Relaxed structures from a DFT study of gaseous BH(NH3); name: amminehydridoboron

They can include metastable forms and fragments. An ion may have rearranged or come apart. Learned potentials proposed many of the starting structures.

The neutral form of BH(NH3) (1 B, 4 H and 1 N atoms, singlet), relaxed in ωB97X-D3(BJ):
6
pbc="F F F"
B -1.08 -0.025 -0.7
H -0.653 -1.022 -1.279
N 0.224 0.23 0.327
H 0.32 -0.566 0.959
H 1.101 0.317 -0.19
H 0.088 1.067 0.882

The cation of BH(NH3) (1 B, 4 H and 1 N atoms, charge +1, doublet), relaxed in ωB97X-D3(BJ):
6
pbc="F F F"
B -0.826 -0.236 -0.741
H -0.567 -1.218 -1.354
N 0.157 0.284 0.328
H 0.28 -0.419 1.07
H 1.093 0.431 -0.075
H -0.138 1.159 0.771

The anion of BH(NH3) (1 B, 4 H and 1 N atoms, charge -1, doublet), relaxed in ωB97X-D3(BJ):
6
pbc="F F F"
B -1.79 -0.19 -0.874
H -2.973 -0.323 -1.258
N 1.436 0.199 0.36
H 1.535 -0.69 0.841
H 1.248 0.887 1.084
H 0.545 0.118 -0.153
